Relaxed structures from a DFT study of C substituting for Si at the coincidence interface of Si-terminated CoSi2(111) with Si-terminated 3C-SiC(111)

They can include metastable forms and reference structures, such as a clean host or a free molecule. Learned potentials proposed many of the starting structures, and made any amorphous part.

A periodic cell (C53Co36Si123), relaxed in r2SCAN with the first 53 atoms held:
212
Lattice="11.2757 0 0 -5.6379 9.765 0 0 0 22.6216" pbc="T T T"
Co 0.56 2.131 0.224
Co 3.724 2.077 0.18
Co 7.621 2.184 0.18
Co 5.58 5.506 0.18
Co -4.067 8.218 0.224
Co 3.518 9.182 0.224
Co -1.726 5.23 0.847
Co 1.977 5.653 0.847
Co -0.24 8.648 0.847
Si 2.005 0.775 1.145
Si 9.608 1.346 1.145
Si 5.312 7.645 1.145
Si 5.624 1.184 1.162
Si 0.259 4.25 1.183
Si 3.857 4.306 1.162
Si 7.444 4.276 1.162
Si -2.081 7.419 1.183
Si 1.834 7.861 1.183
Si 0.004 0 19.827
Si 6.062 1.487 19.945
Si 0.769 2.977 19.949
Si 3.901 3.776 19.945
Si 6.963 4.503 19.945
Si -3.438 7.615 19.949
Si 2.681 8.939 19.949
Si 2.999 0.852 20.002
Si 9.044 2.169 20.002
Si -1.332 5.279 19.962
Si 1.738 5.97 19.962
Si 4.882 6.745 20.002
Si -0.395 8.283 19.962
C -0.994 3.494 20.524
C 2.13 4.197 20.493
C -3.062 5.826 20.493
C 3.115 7.154 20.524
C -2.11 8.883 20.524
C 0.944 9.508 20.493
C 9.593 0.386 20.564
C 1.181 1.268 20.564
C 4.352 2.074 20.629
C 7.309 2.729 20.629
C 5.264 4.963 20.629
C 0.004 6.51 20.604
C 6.151 8.112 20.564
Si 5.642 3.255 22.177
Si 0.004 0 22.281
Si 2.08 3.745 22.298
Si -3.429 6.095 22.298
Si 1.361 9.69 22.298
Si -1.45 3.329 22.35
Si 3.486 6.842 22.35
Si -2.024 9.36 22.35
Si 0.004 6.51 22.529
Si 0.239 2.118 2.632
Si 3.826 2.096 2.602
Si 7.621 2.135 2.602
Si 5.712 5.404 2.609
Si -3.764 8.532 2.645
Si 3.785 8.8 2.624
Si -1.739 5.345 3.014
Si 2.075 5.273 2.988
Si 0.187 8.63 2.99
Co 2.028 0.931 3.402
Co 5.759 1.06 3.43
Co 9.56 1.152 3.399
Co 7.593 4.292 3.432
Co -1.762 7.559 3.415
Co 5.611 7.561 3.401
Co 0.163 4.246 3.542
Co 3.971 4.186 3.487
Co 2.068 7.51 3.454
Si -3.707 6.469 4.233
Si -5.534 9.718 4.237
Si 7.704 0.005 4.256
Si 2.068 3.099 4.3
Si -1.757 3.213 4.333
Si 0.164 6.449 4.338
Si 3.906 6.366 4.31
Si -1.747 9.716 4.278
Si 5.825 3.159 4.356
Si 2.05 0.988 5.746
Si -1.72 7.491 5.749
Si 5.787 7.507 5.74
Si 5.789 0.975 5.757
Si 9.601 1.031 5.753
Si 4.006 4.212 5.808
Si 7.71 4.218 5.789
Si 2.078 7.531 5.787
Si 0.233 4.269 5.859
Co -3.572 6.391 6.517
Co -1.745 9.632 6.543
Co -5.45 9.666 6.546
Co 2.071 9.711 6.537
Co -1.65 3.186 6.616
Co 2.141 3.165 6.613
Co 3.937 6.397 6.565
Co 0.19 6.49 6.612
Co 5.894 3.082 6.691
Si 0.239 2.066 7.324
Si 5.834 5.319 7.257
Si -3.626 8.508 7.332
Si 3.95 8.58 7.317
Si 4.004 2.011 7.365
Si -1.652 5.342 7.397
Si 2.066 5.357 7.4
Si 0.191 8.675 7.371
Si 7.829 2.074 7.45
Si -1.861 9.499 8.746
Si -3.521 6.292 8.821
Si 3.984 6.376 8.825
Si -5.36 9.597 8.834
Si 2.131 9.738 8.806
Si -1.518 3.148 8.904
Si 2.265 3.164 8.883
Si 0.224 6.54 8.865
Si 6.076 2.906 9.026
Co 5.885 5.131 9.462
Co 0.442 2.087 9.587
Co 3.966 8.576 9.591
Co 4.289 1.696 9.662
Co -1.534 5.356 9.826
Co 2.06 5.559 9.804
Co -3.614 8.338 9.787
Co 0.106 9.126 9.758
Co 8.04 1.978 9.914
Si 2.217 0.844 10.218
Si 3.99 4.138 10.192
Si 0.354 4.204 10.227
Si 7.814 4.228 10.246
Si 5.722 7.263 10.257
Si -1.567 7.558 10.262
Si 1.97 7.786 10.281
Si 9.994 0.906 10.36
C 6.082 1.37 10.398
Si -1.401 5.312 12.247
Si 5.998 1.516 12.325
Si 1.728 5.984 12.296
Si -3.551 7.676 12.302
Si 8.92 2.229 12.362
Si 0.738 3.052 12.412
Si -0.511 8.299 12.381
Si 11.106 0.1 12.471
Si 2.929 0.827 12.466
Si 3.855 3.805 12.481
Si 6.898 4.558 12.452
Si 4.781 6.83 12.463
Si 2.515 8.943 12.451
C -0.036 6.52 12.944
C 4.28 2.037 13.029
C -1.022 3.523 12.966
C 2.101 4.262 13.045
C -3.106 5.875 12.976
C -2.232 8.846 13.04
C 0.793 9.541 13.007
C 9.373 0.498 13.104
C 1.177 1.319 13.063
C 7.247 2.774 13.055
C 5.172 5.062 13.062
C 3.018 7.229 13.054
C 6.014 8.132 13.068
Si 1.223 1.299 14.949
Si 4.286 2.03 14.936
Si 7.299 2.77 14.94
Si -0.96 3.53 14.878
Si 2.112 4.281 14.934
Si -3.078 5.82 14.888
Si -0.039 6.524 14.86
Si 3 7.259 14.933
Si 6.035 8.07 14.946
Si -2.216 8.805 14.923
Si 0.805 9.534 14.922
Si 9.445 0.51 14.966
Si 5.172 5.047 14.955
C -0.523 1.785 15.533
C 8.608 4.04 15.527
C 0.367 4.774 15.512
C 6.479 6.306 15.548
C -1.762 7.045 15.516
C 1.258 7.771 15.518
C 4.29 8.521 15.55
C -3.938 9.316 15.549
C 4.718 0.278 15.56
C 7.727 1.016 15.575
C 2.548 2.536 15.556
C 5.583 3.283 15.561
C 3.432 5.524 15.569
Si -0.495 1.774 17.419
Si 2.554 2.541 17.448
Si 5.608 3.271 17.445
Si 8.645 4.012 17.437
Si 0.387 4.773 17.419
Si 6.515 6.289 17.443
Si -1.745 7.035 17.42
Si 1.277 7.76 17.424
Si 4.319 8.505 17.428
Si -3.915 9.306 17.427
Si 4.727 0.271 17.457
Si 7.759 0.986 17.457
Si 3.457 5.531 17.46
C 11.25 0.017 17.977
C 0.799 3.021 18.044
C -3.462 7.562 18.046
C 2.595 8.986 18.05
C 2.995 0.809 18.087
C 6.027 1.514 18.068
C 9.049 2.233 18.079
C 3.885 3.783 18.065
C 6.925 4.511 18.056
C -1.331 5.279 18.057
C 1.705 6.01 18.058
C 4.798 6.768 18.083
C -0.444 8.275 18.061

A periodic cell (C53Co36Si123), relaxed in r2SCAN with the first 53 atoms held:
212
Lattice="11.2757 0 0 -5.6379 9.765 0 0 0 22.6216" pbc="T T T"
Co 0.56 2.131 0.224
Co 3.724 2.077 0.18
Co 7.621 2.184 0.18
Co 5.58 5.506 0.18
Co -4.067 8.218 0.224
Co 3.518 9.182 0.224
Co -1.726 5.23 0.847
Co 1.977 5.653 0.847
Co -0.24 8.648 0.847
Si 2.005 0.775 1.145
Si 9.608 1.346 1.145
Si 5.312 7.645 1.145
Si 5.624 1.184 1.162
Si 0.259 4.25 1.183
Si 3.857 4.306 1.162
Si 7.444 4.276 1.162
Si -2.081 7.419 1.183
Si 1.834 7.861 1.183
Si 0.004 0 19.827
Si 6.062 1.487 19.945
Si 0.769 2.977 19.949
Si 3.901 3.776 19.945
Si 6.963 4.503 19.945
Si -3.438 7.615 19.949
Si 2.681 8.939 19.949
Si 2.999 0.852 20.002
Si 9.044 2.169 20.002
Si -1.332 5.279 19.962
Si 1.738 5.97 19.962
Si 4.882 6.745 20.002
Si -0.395 8.283 19.962
C -0.994 3.494 20.524
C 2.13 4.197 20.493
C -3.062 5.826 20.493
C 3.115 7.154 20.524
C -2.11 8.883 20.524
C 0.944 9.508 20.493
C 9.593 0.386 20.564
C 1.181 1.268 20.564
C 4.352 2.074 20.629
C 7.309 2.729 20.629
C 5.264 4.963 20.629
C 0.004 6.51 20.604
C 6.151 8.112 20.564
Si 5.642 3.255 22.177
Si 0.004 0 22.281
Si 2.08 3.745 22.298
Si -3.429 6.095 22.298
Si 1.361 9.69 22.298
Si -1.45 3.329 22.35
Si 3.486 6.842 22.35
Si -2.024 9.36 22.35
Si 0.004 6.51 22.529
Si 3.835 2.144 2.595
Si 0.229 2.151 2.619
Si 7.62 2.184 2.6
Si 5.702 5.449 2.594
Si -3.766 8.575 2.633
Si 3.771 8.838 2.622
Si -1.817 5.433 3.004
Si 2.06 5.359 2.99
Si 0.166 8.768 2.986
Co 2.033 0.984 3.394
Co 9.556 1.2 3.398
Co -1.772 7.649 3.419
Co 5.611 7.615 3.388
Co 5.772 1.184 3.502
Co 3.956 4.248 3.484
Co 0.106 4.321 3.467
Co 7.55 4.337 3.475
Co 2.025 7.596 3.469
Si 0.101 0.011 4.214
Si 2.019 3.173 4.23
Si -3.718 6.545 4.23
Si 3.907 0.034 4.294
Si 7.703 0.084 4.283
Si -1.787 3.269 4.318
Si 0.126 6.525 4.304
Si 3.882 6.468 4.272
Si 5.796 3.252 4.46
Si 2.042 1.072 5.71
Si 9.615 1.109 5.75
Si 5.789 7.639 5.715
Si 5.84 1.105 5.832
Si 3.952 4.338 5.771
Si 7.684 4.294 5.822
Si 0.162 4.354 5.783
Si -1.729 7.601 5.757
Si 2.041 7.635 5.786
Co 0.225 0.011 6.524
Co 2.068 3.296 6.516
Co -3.593 6.495 6.514
Co 3.905 6.512 6.528
Co 7.732 0.046 6.59
Co -1.695 3.26 6.603
Co 0.153 6.532 6.567
Co -1.715 9.755 6.571
Co 5.844 3.239 6.985
Si 3.862 2.137 7.135
Si 5.794 5.509 7.131
Si 0.238 2.179 7.307
Si 2.025 5.477 7.346
Si 0.212 8.697 7.336
Si 4.003 8.681 7.31
Si -1.683 5.423 7.375
Si -3.56 8.617 7.365
Si 7.813 2.154 7.532
Si 0.405 0.045 8.777
Si 4 0.011 8.824
Si 2.241 3.379 8.791
Si -3.58 6.296 8.809
Si 0.186 6.549 8.837
Si 3.944 6.457 8.777
Si -1.448 3.221 8.868
Si 2.274 9.744 8.878
C 6.476 2.907 9.008
Co 4.488 2.531 9.195
Co 5.777 4.775 9.197
Co 0.523 2.227 9.625
Co 4.26 8.589 9.589
Co 0.193 8.736 9.632
Co -1.648 5.367 9.792
Co 2.058 5.631 9.825
Co -3.684 8.367 9.797
Co 8.176 2.052 9.867
Si 2.456 1.139 10.183
Si 6.068 1.203 10.17
Si 7.695 4.197 10.245
Si 0.307 4.363 10.222
Si -1.637 7.577 10.196
Si 10.069 0.954 10.33
Si 3.849 4.4 10.266
Si 5.765 6.961 10.253
Si 2.194 7.83 10.297
Si -1.403 5.287 12.244
Si 8.913 2.202 12.341
Si 1.719 5.94 12.283
Si -3.556 7.642 12.306
Si 11.093 0.042 12.449
Si 0.727 2.991 12.366
Si -0.495 8.269 12.36
Si 2.925 0.809 12.454
Si 5.98 1.493 12.487
Si 3.845 3.778 12.517
Si 6.904 4.506 12.472
Si 4.795 6.767 12.473
Si 2.513 8.913 12.472
C -0.038 6.495 12.934
C 1.168 1.265 13.043
C -1.022 3.493 12.95
C 2.078 4.219 13.038
C -3.107 5.841 12.981
C -2.225 8.82 13.019
C 9.374 0.47 13.091
C 4.255 2.021 13.078
C 7.262 2.745 13.101
C 5.18 5.011 13.088
C 3.019 7.18 13.053
C 6.007 8.087 13.064
C 0.791 9.492 13.056
Si 1.215 1.268 14.936
Si -0.959 3.506 14.868
Si 2.098 4.251 14.931
Si -3.075 5.796 14.892
Si -0.041 6.502 14.856
Si 3.001 7.226 14.934
Si 6.032 8.042 14.943
Si -2.214 8.784 14.914
Si 9.445 0.486 14.959
Si 4.273 2.013 14.97
Si 7.309 2.747 14.973
Si 5.174 5.014 14.974
Si 0.804 9.498 14.951
C -0.525 1.762 15.527
C 8.615 4.021 15.536
C 0.361 4.753 15.51
C -1.761 7.027 15.512
C 1.259 7.739 15.529
C 4.288 8.496 15.546
C -3.939 9.291 15.54
C 4.713 0.256 15.569
C 7.73 0.988 15.585
C 2.532 2.511 15.562
C 5.584 3.257 15.581
C 3.428 5.493 15.569
C 6.48 6.282 15.552
Si -0.497 1.761 17.415
Si 8.649 4 17.443
Si 0.384 4.76 17.419
Si 6.515 6.276 17.445
Si -1.746 7.024 17.419
Si 1.278 7.741 17.43
Si 4.319 8.491 17.426
Si -3.916 9.291 17.422
Si 4.724 0.257 17.464
Si 7.761 0.97 17.464
Si 2.546 2.527 17.453
Si 5.608 3.257 17.458
Si 3.454 5.514 17.462
C 11.249 0.005 17.974
C 0.795 3.011 18.046
C -3.462 7.552 18.045
C 2.991 0.797 18.087
C 6.027 1.5 18.071
C 9.05 2.221 18.081
C 3.882 3.769 18.068
C 6.927 4.5 18.059
C -1.331 5.271 18.058
C 1.704 5.995 18.061
C 4.797 6.755 18.082
C -0.444 8.263 18.062
C 2.595 8.972 18.052

A periodic cell (C53Co36Si123), relaxed in r2SCAN with the first 53 atoms held:
212
Lattice="11.2757 0 0 -5.6379 9.765 0 0 0 22.6216" pbc="T T T"
Co 0.56 2.131 0.224
Co 3.724 2.077 0.18
Co 7.621 2.184 0.18
Co 5.58 5.506 0.18
Co -4.067 8.218 0.224
Co 3.518 9.182 0.224
Co -1.726 5.23 0.847
Co 1.977 5.653 0.847
Co -0.24 8.648 0.847
Si 2.005 0.775 1.145
Si 9.608 1.346 1.145
Si 5.312 7.645 1.145
Si 5.624 1.184 1.162
Si 0.259 4.25 1.183
Si 3.857 4.306 1.162
Si 7.444 4.276 1.162
Si -2.081 7.419 1.183
Si 1.834 7.861 1.183
Si 0.004 0 19.827
Si 6.062 1.487 19.945
Si 0.769 2.977 19.949
Si 3.901 3.776 19.945
Si 6.963 4.503 19.945
Si -3.438 7.615 19.949
Si 2.681 8.939 19.949
Si 2.999 0.852 20.002
Si 9.044 2.169 20.002
Si -1.332 5.279 19.962
Si 1.738 5.97 19.962
Si 4.882 6.745 20.002
Si -0.395 8.283 19.962
C -0.994 3.494 20.524
C 2.13 4.197 20.493
C -3.062 5.826 20.493
C 3.115 7.154 20.524
C -2.11 8.883 20.524
C 0.944 9.508 20.493
C 9.593 0.386 20.564
C 1.181 1.268 20.564
C 4.352 2.074 20.629
C 7.309 2.729 20.629
C 5.264 4.963 20.629
C 0.004 6.51 20.604
C 6.151 8.112 20.564
Si 5.642 3.255 22.177
Si 0.004 0 22.281
Si 2.08 3.745 22.298
Si -3.429 6.095 22.298
Si 1.361 9.69 22.298
Si -1.45 3.329 22.35
Si 3.486 6.842 22.35
Si -2.024 9.36 22.35
Si 0.004 6.51 22.529
Si 0.235 2.076 2.622
Si 3.809 2.068 2.599
Si 7.606 2.099 2.596
Si 5.686 5.36 2.622
Si 3.772 8.751 2.623
Si -3.777 8.496 2.652
Si 2.038 5.215 2.977
Si -1.715 5.263 3.011
Si 0.161 8.541 2.987
Co 2.021 0.903 3.42
Co 5.738 0.981 3.392
Co 9.542 1.099 3.388
Co 7.582 4.258 3.411
Co 2.051 7.448 3.439
Co -1.784 7.478 3.423
Co 5.59 7.51 3.404
Co 3.917 4.146 3.516
Co 0.177 4.156 3.588
Si 7.545 6.417 4.231
Si -5.553 9.663 4.211
Si 2.042 9.706 4.226
Si 5.8 3.114 4.282
Si -1.8 3.158 4.294
Si 3.881 6.329 4.333
Si 0.151 6.375 4.33
Si -1.764 9.638 4.258
Si 2.057 3.051 4.378
Si 2.033 0.906 5.737
Si 5.792 0.913 5.707
Si 9.538 0.952 5.723
Si 5.753 7.434 5.744
Si 3.931 4.184 5.83
Si 7.682 4.18 5.754
Si -1.734 7.413 5.761
Si 2.038 7.474 5.779
Si 0.222 4.192 5.87
Co -3.606 6.335 6.528
Co -5.469 9.587 6.513
Co -1.748 9.571 6.534
Co 2.015 9.647 6.515
Co -1.69 3.119 6.559
Co 5.859 3.058 6.574
Co 0.181 6.361 6.597
Co 3.879 6.351 6.613
Co 2.09 3.086 6.919
Si 4.018 1.939 7.135
Si 0.129 1.96 7.151
Si 5.79 5.268 7.268
Si -3.605 8.453 7.337
Si 0.147 8.543 7.329
Si 3.899 8.573 7.311
Si 7.765 2.038 7.394
Si -1.696 5.272 7.374
Si 2.039 5.318 7.508
Si -1.428 3.108 8.822
Si 5.774 3.056 8.831
Si -3.544 6.23 8.824
Si -5.339 9.563 8.775
Si -1.808 9.585 8.796
Si 1.933 9.699 8.776
Si 0.164 6.475 8.865
Si 3.887 6.52 8.875
C 2.119 3.733 8.992
Co 0.866 2.183 9.236
Co 3.438 2.2 9.222
Co 5.791 5.194 9.495
Co 3.902 8.835 9.614
Co 0.035 8.645 9.69
Co 8.199 1.91 9.805
Co -1.564 5.192 9.798
Co -3.651 8.293 9.803
Co 2.025 5.604 9.859
Si 3.801 4.238 10.146
Si 5.7 1.106 10.19
Si 7.699 4.129 10.19
Si -1.71 7.367 10.216
Si 2.184 0.679 10.289
Si 10.318 1.116 10.328
Si 0.42 4.135 10.259
Si 5.622 7.369 10.253
Si 2.029 7.775 10.287
Si -1.392 5.311 12.241
Si 8.961 2.231 12.35
Si 1.747 5.998 12.294
Si -3.513 7.672 12.303
Si -0.442 8.31 12.313
Si 6.909 4.555 12.432
Si 2.57 8.982 12.439
Si 11.154 0.154 12.472
Si 2.942 0.831 12.502
Si 5.979 1.523 12.469
Si 0.773 3.121 12.451
Si 3.854 3.819 12.467
Si 4.798 6.855 12.461
C -0.02 6.529 12.924
C -1.006 3.54 12.984
C 5.184 5.071 13.041
C -3.095 5.869 12.969
C -2.183 8.842 13.018
C 0.834 9.536 13.036
C 9.421 0.521 13.097
C 1.207 1.369 13.081
C 4.261 2.063 13.074
C 7.277 2.782 13.061
C 2.129 4.299 13.078
C 3.035 7.254 13.05
C 6.049 8.157 13.054
Si -0.026 6.532 14.849
Si 7.322 2.778 14.949
Si -0.946 3.541 14.89
Si 5.185 5.056 14.945
Si -3.065 5.822 14.882
Si 3.017 7.273 14.932
Si 6.057 8.085 14.937
Si -2.186 8.807 14.91
Si 0.83 9.53 14.936
Si 9.47 0.522 14.963
Si 1.242 1.322 14.963
Si 4.284 2.048 14.967
Si 2.131 4.301 14.955
C -0.507 1.796 15.541
C 8.622 4.049 15.535
C 0.38 4.786 15.517
C 6.492 6.315 15.538
C -1.748 7.048 15.51
C 1.272 7.771 15.524
C 4.309 8.532 15.545
C -3.914 9.329 15.539
C 4.735 0.286 15.56
C 7.749 1.021 15.576
C 2.556 2.555 15.581
C 5.598 3.293 15.562
C 3.451 5.54 15.573
Si -0.486 1.78 17.424
Si 5.617 3.278 17.447
Si 8.653 4.017 17.442
Si 0.394 4.78 17.422
Si 6.523 6.295 17.438
Si -1.737 7.038 17.417
Si 1.286 7.761 17.426
Si 4.331 8.511 17.425
Si -3.902 9.311 17.423
Si 4.737 0.274 17.459
Si 7.77 0.99 17.458
Si 2.56 2.55 17.464
Si 3.469 5.54 17.464
C 11.261 0.021 17.976
C -3.454 7.567 18.042
C 2.603 8.989 18.048
C 3.003 0.814 18.088
C 6.036 1.518 18.066
C 9.057 2.237 18.082
C 0.804 3.028 18.05
C 3.894 3.79 18.068
C 6.933 4.517 18.056
C -1.324 5.284 18.058
C 1.713 6.013 18.061
C 4.808 6.775 18.083
C -0.437 8.277 18.06

A periodic cell (C53Co36Si123), relaxed in r2SCAN with the first 53 atoms held:
212
Lattice="11.2757 0 0 -5.6379 9.765 0 0 0 22.6216" pbc="T T T"
Co 0.56 2.131 0.224
Co 3.724 2.077 0.18
Co 7.621 2.184 0.18
Co 5.58 5.506 0.18
Co -4.067 8.218 0.224
Co 3.518 9.182 0.224
Co -1.726 5.23 0.847
Co 1.977 5.653 0.847
Co -0.24 8.648 0.847
Si 2.005 0.775 1.145
Si 9.608 1.346 1.145
Si 5.312 7.645 1.145
Si 5.624 1.184 1.162
Si 0.259 4.25 1.183
Si 3.857 4.306 1.162
Si 7.444 4.276 1.162
Si -2.081 7.419 1.183
Si 1.834 7.861 1.183
Si 0.004 0 19.827
Si 6.062 1.487 19.945
Si 0.769 2.977 19.949
Si 3.901 3.776 19.945
Si 6.963 4.503 19.945
Si -3.438 7.615 19.949
Si 2.681 8.939 19.949
Si 2.999 0.852 20.002
Si 9.044 2.169 20.002
Si -1.332 5.279 19.962
Si 1.738 5.97 19.962
Si 4.882 6.745 20.002
Si -0.395 8.283 19.962
C -0.994 3.494 20.524
C 2.13 4.197 20.493
C -3.062 5.826 20.493
C 3.115 7.154 20.524
C -2.11 8.883 20.524
C 0.944 9.508 20.493
C 9.593 0.386 20.564
C 1.181 1.268 20.564
C 4.352 2.074 20.629
C 7.309 2.729 20.629
C 5.264 4.963 20.629
C 0.004 6.51 20.604
C 6.151 8.112 20.564
Si 5.642 3.255 22.177
Si 0.004 0 22.281
Si 2.08 3.745 22.298
Si -3.429 6.095 22.298
Si 1.361 9.69 22.298
Si -1.45 3.329 22.35
Si 3.486 6.842 22.35
Si -2.024 9.36 22.35
Si 0.004 6.51 22.529
Si 0.181 2.24 2.636
Si 3.785 2.249 2.606
Si 7.6 2.285 2.609
Si 5.667 5.544 2.604
Si -3.823 8.652 2.627
Si 3.743 8.931 2.63
Si -1.836 5.639 2.994
Si 1.945 5.583 3.008
Si 0.107 8.932 2.975
Co 1.974 1.087 3.398
Co 9.511 1.315 3.407
Co 3.818 4.428 3.427
Co 0.043 4.458 3.428
Co 7.563 4.497 3.419
Co 5.567 7.715 3.412
Co -1.833 7.824 3.447
Co 5.723 1.355 3.47
Co 1.96 7.778 3.511
Si 0.047 0.135 4.245
Si 1.95 3.325 4.241
Si 3.871 0.225 4.298
Si 7.625 0.244 4.259
Si -1.838 3.419 4.304
Si 5.707 3.485 4.315
Si 3.81 6.639 4.323
Si -3.772 6.699 4.281
Si 0.053 6.696 4.311
Si 1.959 1.293 5.742
Si 9.478 1.314 5.751
Si 5.709 1.392 5.779
Si 0.089 4.553 5.759
Si 3.83 4.579 5.768
Si 7.622 4.59 5.771
Si -1.8 7.848 5.787
Si 1.951 7.824 5.814
Si 5.693 7.828 5.77
Co 7.547 0.238 6.536
Co 3.861 0.274 6.547
Co 1.96 3.491 6.537
Co 0.088 0.253 6.555
Co -1.776 3.493 6.591
Co 5.734 3.606 6.614
Co 0.07 6.722 6.561
Co 3.83 6.745 6.606
Co -3.665 6.77 6.607
Si 7.596 2.413 7.237
Si 3.858 2.443 7.285
Si -3.66 8.955 7.325
Si 3.82 8.957 7.278
Si 0.117 2.428 7.374
Si -1.763 5.654 7.375
Si 1.952 5.69 7.394
Si 0.03 8.883 7.367
Si 5.72 5.788 7.457
Si 7.425 0.251 8.817
Si 0.143 0.362 8.819
Si 3.881 0.359 8.806
Si 2.029 3.609 8.826
Si 0.042 6.753 8.845
Si -1.708 3.521 8.862
Si 5.754 3.74 8.892
Si -3.542 6.692 8.876
Si 3.811 6.892 8.88
Co 7.583 2.462 9.439
Co 3.938 2.611 9.524
Co 3.726 9.093 9.517
Co -3.566 8.995 9.606
Co 0.258 2.479 9.803
Co -1.727 5.601 9.793
Co 1.976 5.792 9.804
Co -0.164 8.795 9.77
Co 5.718 6.1 9.996
Si 5.72 1.329 10.185
Si 2.184 1.385 10.223
Si 9.487 1.512 10.197
Si 0.178 4.618 10.222
Si 1.881 7.999 10.248
Si 7.575 4.564 10.264
Si 3.896 4.725 10.256
Si 5.569 8.408 10.467
C -4.085 7.409 10.559
Si 1.735 5.874 12.245
Si -0.417 8.24 12.191
Si 0.744 2.855 12.299
Si -1.347 5.207 12.31
Si 2.933 0.679 12.415
Si 3.87 3.643 12.444
Si 4.825 6.57 12.428
Si -3.534 7.397 12.408
Si 2.578 8.855 12.449
Si 6.038 1.394 12.493
Si 9.076 2.101 12.463
Si 6.96 4.39 12.51
Si 5.584 9.568 12.547
C -0.004 6.453 12.911
C -2.206 8.673 12.913
C -0.94 3.426 13
C 2.104 4.115 12.97
C 3.062 7.095 12.995
C 9.498 0.344 13.087
C 1.204 1.133 13.061
C 4.281 1.895 13.051
C 7.356 2.629 13.084
C 5.213 4.85 13.104
C -3.047 5.689 13.064
C 0.855 9.417 13.059
C 6.068 7.842 13.162
Si -0.006 6.453 14.835
Si 1.253 1.18 14.941
Si 4.297 1.925 14.947
Si -0.901 3.443 14.899
Si 2.126 4.173 14.884
Si 3.036 7.152 14.904
Si -2.182 8.69 14.864
Si 0.848 9.428 14.936
Si 9.508 0.395 14.97
Si 7.36 2.66 14.973
Si 5.202 4.911 14.982
Si -3.033 5.692 14.95
Si 6.068 7.904 15
C 4.739 0.174 15.541
C -0.481 1.691 15.537
C 2.561 2.442 15.546
C 0.405 4.704 15.502
C 3.453 5.419 15.546
C -1.729 6.957 15.514
C 1.298 7.676 15.518
C -3.905 9.2 15.532
C 7.781 0.91 15.581
C 5.621 3.163 15.574
C 8.66 3.933 15.565
C 6.513 6.165 15.598
C 4.323 8.407 15.56
Si 4.74 0.208 17.447
Si -0.471 1.716 17.421
Si 2.565 2.486 17.441
Si 0.411 4.727 17.413
Si 3.468 5.47 17.45
Si -1.724 6.986 17.42
Si 1.3 7.701 17.422
Si 4.336 8.44 17.435
Si -3.892 9.242 17.418
Si 7.787 0.924 17.463
Si 5.628 3.203 17.454
Si 8.673 3.948 17.46
Si 6.534 6.213 17.471
C 0.815 2.978 18.043
C -3.445 7.51 18.048
C 5.632 9.727 17.973
C 3.008 0.76 18.079
C 6.044 1.455 18.064
C 9.071 2.178 18.088
C 3.9 3.731 18.06
C 6.946 4.448 18.071
C -1.311 5.236 18.057
C 1.723 5.963 18.059
C 4.811 6.711 18.088
C -0.425 8.227 18.059
C 2.612 8.933 18.055
